Relaxed structures from a DFT study of the reaction Si-N + H2 → Si-H + H-N of one molecule with one Si-N bond in amorphous Si3N4

They can include metastable forms, forms that only their symmetry keeps from distorting, and reference structures, such as a clean host or a free molecule. Many lattices were held, and may come from another functional. Learned potentials proposed many of the starting structures, and made any amorphous part.

A cell of the film with the gas or its products, at a minimum along the reaction's path (2 H, 64 N and 48 Si atoms), relaxed in r2SCAN+rVV10:
114
Lattice="10.575 -0.0639 0.2611 -0.0641 10.5987 0.2634 0.2628 0.2641 11.0132" pbc="T T T"
Si 6.698 3.384 0.303
N 5.774 4.868 0.285
N 2.019 1.319 0.417
Si 9.245 5.024 0.437
Si 6.725 6.397 0.379
N 1.349 6.855 0.703
N 8.285 3.72 0.948
Si 4.149 4.894 0.914
Si 2.764 7.722 1.161
Si 5.782 0.828 1.501
N 6.4 2.393 1.688
N 4.017 6.518 1.679
Si 2.87 2.001 1.808
N 7.283 10.541 1.827
N 10.232 10.335 1.868
N 3.523 3.645 1.955
N 9.518 5.712 1.994
N 6.845 6.537 2.094
N 4.925 8.854 2.092
N 4.144 0.777 2.227
Si 0.428 6.511 2.173
N 2.281 9.056 2.233
Si 8.795 0.055 2.486
Si 7.94 2.89 2.457
Si 5.332 7.223 2.619
Si 0.699 9.521 2.716
Si 3.708 9.737 2.936
N 9.12 1.706 3.048
N 1.599 2.518 3.001
Si 8.079 5.692 2.985
Si 2.413 4.083 3.191
N 1.474 5.603 3.222
N 10.554 7.919 3.198
N 7.578 4.121 3.641
Si 0.179 1.762 3.651
H 6.36 1.903 3.783
H 6.997 1.587 4.009
N 8.345 9.462 3.961
N 0.545 10.636 4.108
N 8.329 6.667 4.35
N 5.351 7.13 4.324
Si 9.31 8.062 4.333
N 3.737 9.3 4.569
N 3.103 4.532 4.72
Si 1.88 5.734 4.938
Si 6.789 3.848 5.201
Si 6.867 6.862 5.22
Si 4.058 7.747 5.32
N 6.21 0.131 5.432
N 10.451 2.291 5.546
N 5.268 2.954 5.487
Si 7.593 9.834 5.497
N 0.628 4.986 5.795
N 10.13 8.428 5.817
N 8.959 0.136 5.916
N 6.438 5.366 5.925
N 2.622 6.992 5.869
Si 4.605 9.955 5.871
Si 3.78 3.679 6.041
Si 10.555 10.122 5.963
N 7.281 8.239 6.185
N 3.97 0.681 6.289
Si 5.507 1.47 6.349
N 7.764 2.876 6.263
Si 0.811 3.364 6.329
Si 9.028 1.764 6.353
N 2.387 2.7 6.543
N 1.014 0.194 6.827
N 4.702 8.468 6.762
Si 2.558 1.057 7.114
Si 9.669 7.752 7.324
N 4.287 4.552 7.531
Si 5.843 5.277 7.534
Si 10.365 5.412 7.473
N 8.819 6.229 7.508
N 0.462 6.975 7.572
Si 2.094 7.295 7.574
Si 6.221 8.322 7.604
N 5.968 1.785 7.97
Si 7.369 2.794 8.021
N 8.758 1.489 8.102
N 10.506 3.784 8.113
N 7.048 4.417 8.44
N 6.25 6.76 8.374
N 2.11 8.813 8.351
N 9.605 9.092 8.398
N 6.761 9.634 8.444
Si 0.614 9.722 8.477
N 2.44 6.133 8.737
Si 8.285 10.169 8.653
N 3.171 0.756 8.798
Si 7.768 5.942 8.803
Si 3.314 4.69 8.962
N 2.262 3.312 9.207
Si 0.6 3.55 9.432
Si 5.773 1.613 9.655
Si 2.675 9.764 9.656
Si 8.902 1.606 9.85
Si 3.135 2.058 9.97
N 7.367 2.453 10.03
N 1.018 10.189 10.102
N 8.61 10.53 10.341
N 10.419 2.083 10.439
N 4.663 2.593 10.398
N 0.41 5 10.392
Si 1.864 6.004 10.411
N 8.374 6.21 10.429
N 3.382 5.204 10.628
N 5.898 0.242 10.825
N 3.655 8.882 10.767
Si 0.744 0.836 11.001
N 6.654 8.377 11.028
Si 5.19 9.22 11.354
Si 7.441 9.94 11.355

A cell of the film after the reaction (2 H, 64 N and 48 Si atoms), relaxed in r2SCAN+rVV10:
114
Lattice="10.575 -0.0639 0.2611 -0.0641 10.5987 0.2634 0.2628 0.2641 11.0132" pbc="T T T"
N 2.032 1.357 0.379
Si 6.723 3.332 0.382
N 5.804 4.825 0.36
Si 6.738 6.376 0.401
Si 4.977 8.991 0.382
Si 9.269 5.016 0.46
N 1.382 6.871 0.705
Si 4.164 4.891 0.94
N 8.317 3.712 0.999
Si 2.804 7.731 1.165
N 7.626 10.45 1.635
Si 6.183 0.637 1.69
N 4.057 6.535 1.687
Si 2.672 2.084 1.81
N 6.474 2.308 1.777
N 10.377 10.414 1.914
N 3.451 3.672 1.963
N 9.544 5.734 2.004
N 6.867 6.561 2.111
N 4.931 8.902 2.12
Si 0.443 6.564 2.172
N 2.315 9.039 2.257
Si 8.927 0.04 2.483
N 3.744 0.89 2.505
Si 7.981 2.89 2.508
Si 5.355 7.256 2.635
Si 0.762 9.554 2.755
N 1.437 2.662 2.962
Si 8.104 5.71 2.994
Si 3.68 9.76 2.989
H 5.936 0.238 3.071
N 9.09 1.684 3.129
Si 2.362 4.157 3.196
N 1.489 5.696 3.247
N 10.554 7.973 3.18
H 4.234 1.348 3.283
Si 0.145 1.797 3.688
N 7.602 4.136 3.66
N 8.386 9.506 3.983
N 0.558 10.675 4.156
N 5.379 7.153 4.338
Si 9.332 8.09 4.337
N 8.356 6.69 4.355
N 3.769 9.314 4.609
N 3.097 4.557 4.718
Si 1.896 5.776 4.962
Si 6.785 3.87 5.194
Si 6.896 6.885 5.226
Si 4.098 7.768 5.348
N 6.249 0.196 5.409
N 5.27 2.971 5.458
Si 7.612 9.87 5.494
N 10.449 2.311 5.579
N 0.644 5 5.797
N 10.168 8.437 5.814
N 6.462 5.388 5.928
N 2.664 7.01 5.897
Si 4.653 9.984 5.895
N 8.962 0.123 6.037
Si 3.79 3.702 6.031
Si 10.587 10.131 6.007
N 7.734 2.876 6.244
N 7.309 8.269 6.178
N 4.013 0.713 6.301
Si 0.831 3.383 6.345
Si 5.554 1.512 6.361
Si 9.025 1.803 6.36
N 2.407 2.712 6.536
N 4.746 8.497 6.784
N 1.051 0.208 6.852
Si 2.595 1.074 7.127
Si 9.716 7.752 7.32
N 4.314 4.57 7.523
Si 5.87 5.296 7.537
Si 10.396 5.423 7.485
N 8.852 6.241 7.52
N 0.503 6.979 7.576
Si 2.133 7.305 7.594
Si 6.266 8.343 7.614
N 5.997 1.797 8.001
Si 7.383 2.819 8.024
N 8.787 1.601 8.095
N 10.544 3.808 8.127
N 7.071 4.433 8.446
N 6.286 6.777 8.379
N 2.155 8.822 8.365
N 9.66 9.086 8.377
N 6.811 9.665 8.434
Si 0.652 9.718 8.492
Si 8.353 10.225 8.5
N 2.468 6.138 8.748
N 3.198 0.77 8.806
Si 7.798 5.952 8.816
Si 3.353 4.7 8.968
N 2.295 3.332 9.201
Si 0.634 3.562 9.441
Si 5.826 1.632 9.714
Si 2.716 9.777 9.669
Si 8.932 1.614 9.841
Si 3.184 2.086 9.96
N 7.405 2.456 10.079
N 1.053 10.184 10.114
N 8.678 10.532 10.193
N 10.448 2.091 10.434
N 4.699 2.634 10.383
N 0.44 5.003 10.414
Si 1.896 6.011 10.421
N 8.389 6.193 10.45
N 3.426 5.227 10.632
N 3.702 8.919 10.791
N 5.984 0.258 10.918
Si 0.784 0.852 10.979
N 6.67 8.36 11.025
Si 7.547 9.889 11.209

A cell of the film with the gas or its products, at a minimum along the reaction's path (2 H, 64 N and 48 Si atoms), relaxed in r2SCAN+rVV10:
114
Lattice="10.3632 -0.0408 -0.1365 -0.0434 10.8633 -0.0032 -0.1375 -0.0039 10.6154" pbc="T T T"
Si 5.607 2.161 0.167
N 7.378 10.532 0.205
N 4.668 3.599 0.443
N 10.086 4.367 0.421
N 7.256 5.456 0.369
N 4.595 6.337 0.399
N 2.218 7.426 0.352
Si 1.358 8.935 0.382
Si 2.902 3.816 0.458
N 1.796 2.389 0.621
N 2.527 10.165 0.787
Si 5.601 5.069 0.934
Si 8.998 7.865 0.907
N 9.101 1.791 0.99
N 10.255 9.013 1.116
Si 0.187 2.864 1.211
Si 8.749 5.056 1.279
Si 2.258 0.884 1.431
Si 3.215 6.579 1.458
N 6.298 1.786 1.801
N 2.519 4.997 1.765
N 7.528 8.191 1.796
Si 7.243 9.894 1.815
N 9.499 6.532 1.949
Si 7.925 2.22 2.242
N 0.94 0.487 2.429
N 3.588 1.405 2.369
N 8.095 3.924 2.378
N 5.615 10.138 2.569
N 5.555 5.202 2.695
Si -0.01 9.919 2.714
Si 5.21 0.937 2.81
N 0.62 3.131 2.929
N 3.74 7.378 2.888
N 8.631 10.242 2.885
Si 1.704 4.505 3.217
Si 6.981 4.601 3.442
Si 7.506 7.579 3.442
Si 4.691 8.876 3.367
Si -0.074 7.102 3.561
N 0.863 8.624 3.648
Si 0.778 1.606 3.706
Si 4.931 6.43 3.763
N 8.082 1.712 3.926
Si 3.406 2.165 3.932
N 5.908 7.859 3.999
N 3.05 3.861 4.135
N 0.878 5.751 4.134
N 7.614 5.995 4.086
Si 8.682 0.206 4.368
N 4.918 1.535 4.399
N 8.985 7.843 4.511
N 3.578 9.487 4.52
N -0.044 0.525 4.764
N 2.102 1.586 4.835
N 6.643 3.651 4.758
Si 2.036 8.697 4.898
Si 7.733 2.519 5.404
N 4.543 5.796 5.527
Si 3.424 4.324 5.724
Si 8.146 6.396 5.682
Si 1.248 0.566 5.878
Si 1.001 5.846 5.91
N 2.142 7.25 5.909
N 8.16 10.374 5.851
Si 5.879 4.566 6.003
Si 8.829 8.809 6.035
Si 5.193 1.769 6.061
N 9.694 5.726 6.23
Si 3.804 9.924 6.215
N 1.956 9.876 6.259
N 4.681 3.41 6.439
N 6.798 1.568 6.497
N 9.029 2.944 6.481
N 7.558 7.805 6.551
N 2.064 4.67 6.706
N 7.235 5.222 6.668
Si 3.628 7.107 6.796
N 4.66 8.504 6.8
N 4.296 0.574 6.855
Si 8.756 4.549 7.136
N 10.048 8.761 7.191
Si 7.591 0.274 7.335
N 0.65 0.811 7.426
Si 6.27 8.317 7.522
Si 9.861 1.977 7.738
Si 1.054 9.986 7.979
N 6.591 9.937 8.143
Si 1.996 3.721 8.268
Si 3.588 1.017 8.38
N 8.729 0.889 8.54
N 3.048 2.516 8.461
N 0.303 3.433 8.533
N 3.402 6.921 8.5
Si 9.99 7.855 8.69
N 2.661 10.437 8.67
N 8.589 5.053 8.752
N 6.161 7.05 8.761
N 0.492 6.383 8.9
Si 10.196 4.794 9.366
N 0.678 9.103 9.422
H 8.278 3.078 9.509
Si 7.541 6.227 9.459
Si 2.071 6.426 9.494
H 9.01 2.904 9.63
Si 4.707 7.312 9.634
N 6.727 2.213 9.749
N 2.195 4.725 9.713
Si 5.955 10.223 9.726
N 8.675 7.525 9.848
N 4.643 0.653 9.953
N 4.766 8.988 10.066
Si 3.482 10.12 10.11
Si 8.027 1.235 10.152

A cell of the film with the gas or its products, at a minimum along the reaction's path (2 H, 64 N and 48 Si atoms), relaxed in r2SCAN+rVV10:
114
Lattice="10.3632 -0.0408 -0.1365 -0.0434 10.8633 -0.0032 -0.1375 -0.0039 10.6154" pbc="T T T"
Si 5.689 2.193 0.209
N 7.457 10.585 0.192
N 4.715 3.615 0.404
Si 2.917 3.811 0.45
N 10.021 4.294 0.392
N 7.254 5.488 0.383
N 4.597 6.361 0.399
N 2.219 7.427 0.352
Si 1.393 8.949 0.368
N 1.836 2.386 0.628
N 2.574 10.181 0.771
Si 5.609 5.102 0.936
Si 9.014 7.859 0.895
Si 0.153 2.78 1.148
N 10.276 9.018 1.094
N 9.091 1.728 1.248
Si 8.739 5.034 1.283
Si 2.279 0.888 1.434
Si 3.216 6.585 1.457
N 6.304 1.783 1.81
N 2.531 4.999 1.753
N 7.55 8.21 1.786
Si 7.279 9.921 1.802
N 9.514 6.52 1.929
Si 7.897 2.239 2.341
N 3.602 1.416 2.365
N 8.066 3.942 2.404
N 0.986 0.462 2.452
N 5.628 10.149 2.552
N 5.535 5.223 2.695
Si 0.003 9.915 2.699
Si 5.209 0.937 2.811
N 0.641 3.126 2.895
N 3.732 7.397 2.883
N 8.653 10.237 2.896
Si 1.699 4.495 3.196
Si 7.506 7.603 3.438
Si 4.688 8.894 3.353
Si 6.956 4.628 3.451
Si -0.074 7.098 3.552
N 0.859 8.625 3.643
Si 0.781 1.62 3.695
Si 4.921 6.455 3.763
Si 3.4 2.179 3.922
N 7.995 1.69 3.983
N 5.904 7.881 3.989
N 3.052 3.875 4.128
N 0.875 5.748 4.125
N 7.598 6.017 4.086
Si 8.679 0.213 4.367
N 4.915 1.551 4.387
N 8.987 7.844 4.509
N 3.571 9.504 4.51
N -0.062 0.584 4.782
N 2.104 1.598 4.837
N 6.616 3.671 4.759
Si 2.027 8.713 4.894
Si 7.695 2.535 5.429
N 4.533 5.818 5.526
Si 3.412 4.343 5.715
Si 8.143 6.399 5.679
N 8.124 10.36 5.821
Si 1.235 0.599 5.889
Si 0.994 5.856 5.897
N 2.127 7.267 5.904
Si 5.162 1.796 6.041
Si 5.866 4.594 6
Si 8.821 8.81 6.031
N 9.69 5.739 6.236
Si 3.797 9.937 6.202
N 1.95 9.896 6.262
N 4.667 3.434 6.442
N 6.748 1.6 6.523
N 9.016 2.946 6.461
N 7.552 7.801 6.546
N 2.057 4.692 6.7
N 7.237 5.221 6.663
N 4.282 0.59 6.832
Si 3.607 7.124 6.802
N 4.647 8.514 6.794
Si 8.77 4.543 7.128
N 10.039 8.774 7.191
Si 7.538 0.263 7.275
N 0.644 0.82 7.451
Si 6.259 8.307 7.509
Si 9.828 1.975 7.747
Si 1.071 10.001 7.979
N 6.595 9.919 8.122
Si 1.97 3.743 8.26
N 8.607 0.936 8.447
Si 3.594 1.046 8.353
N 3.021 2.53 8.435
N 0.26 3.479 8.483
N 3.377 6.957 8.509
Si 9.994 7.858 8.683
N 2.698 10.466 8.682
N 8.523 4.986 8.764
N 6.144 7.047 8.754
N 0.461 6.363 8.926
H 7.025 2.949 9.14
Si 10.129 4.768 9.366
N 0.707 9.097 9.407
Si 7.527 6.23 9.46
Si 2.053 6.418 9.501
Si 4.698 7.339 9.637
N 2.223 4.723 9.704
Si 6.043 10.22 9.722
N 8.669 7.528 9.831
N 4.77 0.72 9.902
H 9.88 1.849 9.96
N 7.011 2.409 10
N 4.815 9.022 10.075
Si 3.55 10.173 10.106
Si 8.373 1.275 10.215

A cell of the film after the reaction (2 H, 64 N and 48 Si atoms), relaxed in r2SCAN+rVV10:
114
Lattice="10.3632 -0.0408 -0.1365 -0.0434 10.8633 -0.0032 -0.1375 -0.0039 10.6154" pbc="T T T"
Si 5.707 2.183 0.184
N 7.401 10.513 0.214
N 4.732 3.618 0.397
Si 2.93 3.823 0.447
N 10.052 4.368 0.411
N 7.254 5.499 0.371
N 4.599 6.369 0.395
N 2.215 7.429 0.353
Si 1.383 8.95 0.367
N 1.803 2.419 0.628
N 2.551 10.195 0.768
Si 5.611 5.11 0.93
Si 9.009 7.873 0.901
N 9.14 1.872 1.125
N 10.281 9.007 1.108
Si 0.199 2.901 1.244
Si 8.737 5.078 1.281
Si 2.255 0.907 1.421
Si 3.219 6.596 1.454
N 6.324 1.783 1.793
N 2.546 5.005 1.763
N 7.538 8.203 1.803
Si 7.248 9.902 1.823
N 9.505 6.543 1.949
N 3.595 1.439 2.346
Si 7.929 2.282 2.26
N 0.967 0.493 2.447
N 8.066 3.983 2.395
N 5.612 10.158 2.561
N 5.534 5.244 2.69
Si -0.001 9.934 2.693
Si 5.21 0.958 2.794
N 0.651 3.17 2.948
N 3.725 7.41 2.883
N 8.645 10.265 2.874
Si 1.722 4.536 3.223
Si 6.954 4.653 3.446
Si 10.285 7.084 3.425
Si 7.498 7.611 3.449
Si 4.677 8.905 3.361
Si 0.784 1.634 3.705
N 0.854 8.649 3.654
Si 4.912 6.467 3.764
N 8.05 1.742 3.925
Si 3.402 2.196 3.912
N 5.894 7.892 3.997
N 3.061 3.893 4.143
N 0.877 5.777 4.139
N 7.595 6.034 4.096
Si 8.679 0.245 4.348
N 4.915 1.569 4.372
N 8.978 7.87 4.514
N 3.566 9.515 4.517
N 6.61 3.694 4.748
N -0.058 0.589 4.777
N 2.113 1.606 4.83
Si 2.024 8.724 4.903
Si 7.716 2.57 5.381
N 4.522 5.833 5.535
Si 3.403 4.352 5.737
Si 8.136 6.437 5.683
N 8.12 10.399 5.808
Si 1.245 0.601 5.879
Si 0.988 5.874 5.916
N 2.127 7.28 5.919
Si 5.171 1.815 6.026
Si 5.859 4.608 5.996
Si 8.812 8.85 6.03
N 9.68 5.774 6.246
Si 3.798 9.955 6.207
N 1.951 9.905 6.266
N 9.042 3.004 6.411
N 4.668 3.446 6.444
N 6.766 1.635 6.473
N 7.547 7.838 6.549
N 2.033 4.684 6.712
N 7.219 5.256 6.663
N 4.292 0.612 6.83
Si 3.616 7.142 6.804
N 4.649 8.539 6.805
Si 8.74 4.576 7.116
N 10.025 8.808 7.196
Si 7.556 0.328 7.272
N 0.655 0.846 7.43
Si 6.263 8.35 7.518
Si 9.835 2.011 7.675
Si 1.062 10.02 7.98
N 6.604 9.973 8.122
Si 1.964 3.736 8.283
Si 3.597 1.06 8.354
N 8.617 1.052 8.399
N 3.045 2.551 8.457
N 3.384 6.951 8.505
N 0.263 3.425 8.558
Si 9.999 7.861 8.675
N 2.681 10.492 8.673
N 8.526 4.986 8.762
N 6.153 7.081 8.758
N 0.464 6.361 8.904
H 7.107 2.774 9.111
Si 10.131 4.774 9.368
N 0.737 9.072 9.392
Si 7.53 6.242 9.453
Si 2.051 6.43 9.495
Si 4.696 7.347 9.631
N 2.216 4.735 9.712
Si 6 10.238 9.716
N 8.682 7.528 9.835
N 4.736 0.717 9.908
N 7.024 2.241 9.969
N 4.784 9.03 10.056
Si 3.52 10.181 10.1
Si 8.431 0.992 10.241
H 9.754 0.268 10.262

A cell of the film with the gas or its products, at a minimum along the reaction's path (2 H, 64 N and 48 Si atoms), relaxed in r2SCAN+rVV10:
114
Lattice="10.575 -0.0639 0.2611 -0.0641 10.5987 0.2634 0.2628 0.2641 11.0132" pbc="T T T"
Si 6.73 3.347 0.35
N 5.818 4.838 0.303
N 2.058 1.311 0.411
Si 9.285 4.998 0.444
Si 6.769 6.374 0.373
N 1.39 6.842 0.704
Si 4.188 4.875 0.915
N 8.324 3.696 0.971
Si 2.808 7.708 1.159
Si 5.827 0.801 1.515
N 4.059 6.5 1.676
Si 2.904 1.985 1.803
N 6.442 2.36 1.765
N 7.326 10.517 1.811
N 3.553 3.626 1.947
N 10.27 10.343 1.87
N 9.564 5.697 1.996
N 6.896 6.527 2.084
N 4.971 8.832 2.061
N 4.175 0.759 2.204
Si 0.471 6.504 2.175
N 2.321 9.043 2.235
Si 8.826 0.045 2.483
Si 7.982 2.876 2.482
Si 5.38 7.206 2.606
Si 0.735 9.522 2.715
N 0.024 7.978 2.943
Si 3.763 9.722 2.903
N 1.623 2.506 2.991
Si 8.123 5.679 2.982
N 9.118 1.686 3.086
Si 2.445 4.067 3.182
N 1.519 5.595 3.221
Si 0.203 1.758 3.655
N 7.622 4.111 3.651
N 8.388 9.454 3.95
N 0.559 10.641 4.106
N 8.375 6.654 4.345
N 5.41 7.097 4.307
Si 9.342 8.056 4.327
N 3.873 9.279 4.522
N 3.15 4.51 4.703
Si 1.943 5.716 4.934
Si 6.828 3.847 5.198
Si 6.917 6.856 5.214
N 6.276 0.192 5.336
Si 4.141 7.731 5.31
N 10.49 2.296 5.544
N 5.317 2.957 5.465
H 2.05 9.453 5.528
Si 7.643 9.848 5.476
H 1.638 8.838 5.614
N 0.688 4.975 5.792
N 10.112 8.428 5.822
Si 4.693 9.967 5.828
N 9.001 0.132 5.935
N 6.488 5.366 5.928
N 2.72 6.948 5.875
Si 3.83 3.673 6.029
Si 10.601 10.118 5.978
N 7.31 8.249 6.163
N 4.024 0.668 6.27
Si 5.563 1.48 6.319
N 7.799 2.872 6.254
Si 0.864 3.353 6.33
Si 9.069 1.767 6.351
N 2.445 2.693 6.538
N 4.759 8.486 6.744
N 1.023 0.251 6.875
Si 2.615 1.054 7.121
Si 9.71 7.746 7.331
N 4.332 4.547 7.525
Si 5.888 5.273 7.532
Si 10.42 5.407 7.464
N 8.872 6.221 7.517
N 0.52 6.976 7.539
Si 2.152 7.287 7.575
Si 6.272 8.323 7.593
N 6.004 1.784 7.959
Si 7.404 2.791 8.007
N 8.789 1.508 8.104
N 10.558 3.781 8.109
N 2.15 8.817 8.336
N 7.088 4.408 8.44
N 6.301 6.759 8.367
N 9.651 9.085 8.404
N 6.805 9.647 8.418
Si 0.653 9.733 8.484
Si 8.332 10.176 8.631
N 2.477 6.123 8.738
N 3.23 0.745 8.799
Si 7.814 5.928 8.804
Si 3.357 4.679 8.957
N 2.308 3.3 9.202
Si 0.644 3.538 9.427
Si 5.815 1.603 9.651
Si 2.72 9.755 9.651
Si 8.935 1.605 9.854
Si 3.181 2.049 9.971
N 7.398 2.438 10.061
N 1.068 10.179 10.109
N 8.651 10.525 10.325
N 10.458 2.075 10.435
N 4.709 2.584 10.401
N 0.452 4.982 10.395
Si 1.905 5.99 10.414
N 8.417 6.181 10.431
N 3.428 5.194 10.623
N 5.939 0.224 10.814
N 3.694 8.862 10.757
Si 0.785 0.831 10.998
N 6.701 8.355 11.004
Si 5.236 9.199 11.328
Si 7.482 9.925 11.335

A cell of the film after the reaction (2 H, 64 N and 48 Si atoms), relaxed in r2SCAN+rVV10:
114
Lattice="10.575 -0.0639 0.2611 -0.0641 10.5987 0.2634 0.2628 0.2641 11.0132" pbc="T T T"
N 5.797 4.867 0.317
N 2.024 1.378 0.436
Si 6.713 3.378 0.363
Si 9.255 5.035 0.449
Si 6.747 6.402 0.369
N 1.368 6.859 0.736
Si 4.17 4.896 0.94
N 8.3 3.734 0.987
Si 2.772 7.747 1.165
Si 5.806 0.839 1.535
N 4.056 6.546 1.646
Si 2.888 2.041 1.831
N 6.429 2.392 1.78
N 7.303 10.545 1.844
N 10.248 10.38 1.896
N 3.547 3.676 2.014
N 9.526 5.75 1.993
N 6.879 6.568 2.09
N 4.952 8.897 2.094
N 4.154 0.811 2.202
Si 0.445 6.516 2.201
N 2.293 9.105 2.203
Si 8.81 0.075 2.508
Si 7.969 2.909 2.498
Si 5.364 7.274 2.546
Si 0.72 9.551 2.728
Si 3.709 9.788 2.908
N 1.622 2.532 3.038
Si 8.108 5.718 2.995
N 0.026 8.002 2.962
N 9.105 1.716 3.111
Si 2.412 4.112 3.237
N 1.424 5.568 3.255
Si 0.201 1.778 3.688
N 7.595 4.15 3.663
H 3.139 7.124 3.943
N 8.395 9.47 3.973
N 0.568 10.651 4.135
N 5.395 7.037 4.307
H 5.078 6.049 4.356
N 8.393 6.676 4.369
Si 9.368 8.082 4.365
N 3.763 9.396 4.533
N 3.157 4.62 4.742
Si 1.94 5.857 4.959
Si 6.808 3.862 5.212
Si 3.828 7.776 5.177
N 6.251 0.218 5.329
Si 6.979 6.879 5.285
N 5.29 2.992 5.485
Si 7.624 9.89 5.481
N 10.475 2.33 5.567
N 0.691 5.04 5.831
Si 4.655 9.976 5.835
N 8.991 0.161 5.935
N 6.438 5.392 5.925
N 10.173 8.435 5.861
Si 10.588 10.138 5.994
Si 3.798 3.715 6.052
N 2.559 7.046 6.069
N 7.296 8.297 6.168
N 4.021 0.692 6.302
Si 5.541 1.501 6.327
N 7.785 2.9 6.264
Si 0.843 3.411 6.339
Si 9.055 1.794 6.366
N 2.418 2.719 6.531
N 4.713 8.477 6.657
N 1.043 0.223 6.849
Si 2.603 1.075 7.118
Si 9.694 7.776 7.373
Si 5.84 5.306 7.546
Si 10.377 5.436 7.485
N 8.811 6.258 7.461
N 4.291 4.578 7.552
Si 6.182 8.354 7.564
N 0.425 6.978 7.734
Si 2.06 7.312 7.703
N 5.987 1.816 7.968
Si 7.381 2.826 8.017
N 8.759 1.528 8.114
N 10.509 3.806 8.121
N 7.058 4.446 8.435
N 6.259 6.795 8.358
N 2.097 8.847 8.413
N 9.61 9.139 8.415
N 6.748 9.661 8.414
Si 0.617 9.774 8.513
Si 8.271 10.198 8.647
N 3.198 0.78 8.815
Si 7.782 5.971 8.784
N 2.463 6.156 8.833
Si 3.323 4.7 8.992
N 2.264 3.322 9.195
Si 0.605 3.567 9.437
Si 5.786 1.641 9.658
Si 2.677 9.805 9.689
Si 8.902 1.632 9.863
Si 3.145 2.086 9.983
N 7.372 2.477 10.068
N 1.025 10.248 10.135
N 8.604 10.555 10.337
N 4.677 2.619 10.404
N 0.423 4.993 10.429
N 8.388 6.212 10.418
N 10.415 2.112 10.455
Si 1.88 5.982 10.474
N 3.381 5.148 10.68
N 5.918 0.266 10.835
N 3.668 8.906 10.776
Si 0.753 0.889 11.03
N 6.667 8.391 11.029
Si 5.207 9.249 11.34
Si 7.456 9.96 11.365

A cell of the film with the gas or its products, at a minimum along the reaction's path (2 H, 64 N and 48 Si atoms), relaxed in r2SCAN+rVV10:
114
Lattice="10.3632 -0.0408 -0.1365 -0.0434 10.8633 -0.0032 -0.1375 -0.0039 10.6154" pbc="T T T"
Si 5.667 2.182 0.159
N 7.386 10.528 0.212
N 4.691 3.591 0.45
N 10.06 4.329 0.418
N 7.25 5.478 0.391
N 4.6 6.335 0.408
N 2.218 7.406 0.361
Si 1.375 8.922 0.384
Si 2.925 3.799 0.462
N 1.821 2.368 0.605
N 2.548 10.155 0.785
Si 5.605 5.066 0.943
Si 9.007 7.845 0.91
N 9.132 1.781 0.98
N 10.266 8.997 1.114
Si 0.21 2.843 1.191
Si 8.736 5.039 1.275
Si 2.273 0.872 1.431
Si 3.22 6.568 1.464
N 6.311 1.758 1.803
N 2.533 4.983 1.768
N 7.541 8.184 1.805
Si 7.25 9.886 1.824
N 9.509 6.509 1.951
Si 7.933 2.202 2.237
N 0.958 0.465 2.432
N 3.596 1.397 2.374
N 8.061 3.907 2.357
N 5.619 10.122 2.576
N 5.543 5.191 2.707
Si -0.002 9.905 2.711
Si 5.216 0.923 2.811
N 0.669 3.107 2.899
N 3.736 7.368 2.897
N 8.642 10.238 2.89
Si 1.724 4.495 3.219
Si 6.966 4.585 3.447
Si 7.507 7.562 3.447
Si 4.692 8.862 3.374
Si -0.065 7.088 3.565
Si 0.801 1.591 3.7
N 0.864 8.615 3.655
Si 4.921 6.418 3.776
N 8.082 1.703 3.931
Si 3.417 2.157 3.937
H 9.384 3.975 4.037
N 5.908 7.842 4.005
N 3.058 3.852 4.149
N 0.901 5.749 4.142
N 7.62 5.976 4.086
Si 8.693 0.202 4.374
N 4.928 1.522 4.4
N 8.988 7.827 4.519
N 3.579 9.473 4.528
N -0.036 0.535 4.768
N 2.114 1.575 4.843
N 6.638 3.639 4.769
H 9.554 3.929 4.753
Si 2.035 8.687 4.909
Si 7.736 2.511 5.414
N 4.531 5.785 5.545
Si 3.411 4.306 5.746
Si 8.147 6.384 5.687
Si 1.248 0.566 5.889
Si 0.995 5.839 5.929
N 2.136 7.244 5.928
N 8.183 10.372 5.866
Si 5.869 4.555 6.011
Si 8.834 8.798 6.043
Si 5.198 1.757 6.061
Si 3.806 9.914 6.219
N 9.687 5.716 6.268
N 1.956 9.871 6.268
N 4.678 3.394 6.447
N 6.799 1.554 6.504
N 9.004 2.924 6.541
N 7.557 7.797 6.549
N 2.039 4.645 6.721
N 7.223 5.219 6.674
Si 3.626 7.1 6.811
N 4.661 8.496 6.812
N 4.304 0.56 6.853
Si 8.721 4.532 7.167
N 10.051 8.743 7.201
Si 7.604 0.274 7.348
N 0.638 0.797 7.436
Si 6.275 8.306 7.526
Si 9.856 1.965 7.767
Si 1.062 9.973 7.986
N 6.615 9.924 8.149
Si 1.977 3.701 8.295
Si 3.601 1.011 8.375
N 3.036 2.499 8.443
N 3.391 6.917 8.512
N 8.729 0.911 8.58
N 0.283 3.391 8.603
Si 9.997 7.831 8.696
N 2.672 10.438 8.677
N 8.548 4.989 8.788
N 6.157 7.04 8.765
N 0.478 6.342 8.925
Si 10.146 4.758 9.381
N 0.697 9.075 9.422
Si 7.53 6.211 9.471
Si 2.065 6.398 9.507
Si 4.703 7.304 9.64
N 2.228 4.705 9.719
Si 5.975 10.202 9.729
N 6.84 2.332 9.816
N 8.675 7.506 9.848
N 4.694 0.663 9.927
N 4.776 8.983 10.069
Si 3.505 10.129 10.109
Si 8.035 1.24 10.179
